Relaxed crystal structures

Co2Ni (I4/mmm), relaxed in r2SCAN:
{"group": "I4/mmm", "cell": {"a": 2.47, "c": 10.51}, "sites": [["Ni", "2a", 0, 0, 0], ["Co", "4e", 0, 0, 0.3323]]}

FeCo2 (P-3m1), relaxed in r2SCAN:
{"group": "P-3m1", "cell": {"a": 3.985, "c": 4.884}, "sites": [["Co", "1a", 0, 0, 0], ["Co", "1b", 0, 0, 0.5], ["Fe", "2d", "1/3", "2/3", 0.3308], ["Co", "2d", "1/3", "2/3", 0.8314]]}

MnCo2 (I4/mmm), relaxed in r2SCAN:
{"group": "I4/mmm", "cell": {"a": 2.852, "c": 8.672}, "sites": [["Mn", "2a", 0, 0, 0], ["Co", "4e", 0, 0, 0.3243]]}

Co2Cu (Immm), relaxed in r2SCAN:
{"group": "Immm", "cell": {"a": 2.462, "b": 7.414, "c": 3.604}, "sites": [["Cu", "2a", 0, 0, 0], ["Co", "4g", 0, 0.3319, 0]]}

FeCo2 (P-3m1), relaxed in r2SCAN:
{"group": "P-3m1", "cell": {"a": 2.501, "c": 6.174}, "sites": [["Fe", "1a", 0, 0, 0], ["Co", "2d", "1/3", "2/3", 0.3386]]}

Co2Zn (I4/mmm), relaxed in r2SCAN:
{"group": "I4/mmm", "cell": {"a": 2.853, "c": 8.633}, "sites": [["Co", "4e", 0, 0, 0.32], ["Zn", "2a", 0, 0, 0]]}
